Relaxed structures: Cs2AgF5

The amount of Ba in Cs2AgF5 was varied, by putting it in place of one Cs atom in cells of 32 and 16 atoms. In each cell the atoms and the lattice relaxed.

Cs2AgF5 (P4/mmm), relaxed in r2SCAN+rVV10 (doubtful: a missing or small moment may come from starting with too little spin, or none):
{"group": "P4/mmm", "cell": {"a": 6.048, "c": 4.684}, "sites": [["Ag", "1a", 0, 0, 0], ["Cs", "2e", 0, 0.5, 0.5], ["F", "1b", 0, 0, 0.5], ["F", "4j", 0.2289, 0.2289, 0]]}

Ba substituting for Cs in Cs2AgF5 (P4/mmm), 12.5% Ba, spin-polarized, relaxed in r2SCAN:
{"group": "Immm", "cell": {"a": 8.523, "b": 12.619, "c": 13.019}, "sites": [["Ag", "8n", 0.2476, 0.2424, 0.5], ["Ba", "2c", 0, 0, 0.5], ["Cs", "2a", 0, 0, 0], ["Cs", "2b", 0, 0.5, 0.5], ["Cs", "2d", 0, 0.5, 0], ["Cs", "8l", 0, 0.2558, 0.2482], ["F", "4g", 0, 0.2649, 0], ["F", "4h", 0, 0.2476, 0.5], ["F", "16o", 0.2199, 0.1211, 0.3924], ["F", "16o", 0.2443, 0.1429, 0.1126]]}

Ba substituting for Cs in Cs2AgF5 (P4/mmm), 12.5% Ba, spin-polarized, relaxed in PBEsol:
{"group": "Immm", "cell": {"a": 8.498, "b": 12.55, "c": 12.939}, "sites": [["Ag", "8n", 0.2476, 0.242, 0.5], ["Ba", "2c", 0, 0, 0.5], ["Cs", "2a", 0, 0, 0], ["Cs", "2b", 0, 0.5, 0.5], ["Cs", "2d", 0, 0.5, 0], ["Cs", "8l", 0, 0.2535, 0.2492], ["F", "4g", 0, 0.2672, 0], ["F", "4h", 0, 0.25, 0.5], ["F", "16o", 0.2177, 0.1202, 0.3921], ["F", "16o", 0.2426, 0.1427, 0.1133]]}

Ba substituting for Cs in Cs2AgF5 (P4/mmm), 12.5% Ba, spin-polarized, relaxed in r2SCAN+rVV10:
{"group": "Immm", "cell": {"a": 8.496, "b": 12.422, "c": 12.768}, "sites": [["Ag", "8n", 0.2478, 0.2566, 0.5], ["Ba", "2b", 0, 0.5, 0.5], ["Cs", "2a", 0, 0, 0], ["Cs", "2c", 0, 0, 0.5], ["Cs", "2d", 0, 0.5, 0], ["Cs", "8l", 0, 0.2421, 0.2475], ["F", "4g", 0, 0.2378, 0], ["F", "4h", 0, 0.2539, 0.5], ["F", "16o", 0.2218, 0.3793, 0.3902], ["F", "16o", 0.2453, 0.3598, 0.1145]]}

Ba substituting for Cs in Cs2AgF5 (P4/mmm), 25% Ba, spin-polarized, relaxed in r2SCAN:
{"group": "Fmmm", "cell": {"a": 8.607, "b": 12.242, "c": 13.038}, "sites": [["Ag", "8e", 0.25, 0.25, 0], ["Ba", "4b", 0, 0, 0.5], ["Cs", "4a", 0, 0, 0], ["Cs", "8c", 0, 0.25, 0.25], ["F", "8h", 0, 0.2388, 0], ["F", "32p", 0.2152, 0.1248, 0.3918]]}

Ba substituting for Cs in Cs2AgF5 (P4/mmm), 25% Ba, spin-polarized, relaxed in PBEsol:
{"group": "Fmmm", "cell": {"a": 8.554, "b": 12.225, "c": 12.951}, "sites": [["Ag", "8e", 0.25, 0.25, 0], ["Ba", "4b", 0, 0, 0.5], ["Cs", "4a", 0, 0, 0], ["Cs", "8c", 0, 0.25, 0.25], ["F", "8h", 0, 0.2341, 0], ["F", "32p", 0.2116, 0.1247, 0.3916]]}

Ba substituting for Cs in Cs2AgF5 (P4/mmm), 25% Ba, spin-polarized, relaxed in r2SCAN+rVV10:
{"group": "Fmmm", "cell": {"a": 8.579, "b": 12.053, "c": 12.782}, "sites": [["Ag", "8e", 0.25, 0.25, 0], ["Ba", "4b", 0, 0, 0.5], ["Cs", "4a", 0, 0, 0], ["Cs", "8c", 0, 0.25, 0.25], ["F", "8h", 0, 0.2449, 0], ["F", "32p", 0.2192, 0.1231, 0.3895]]}
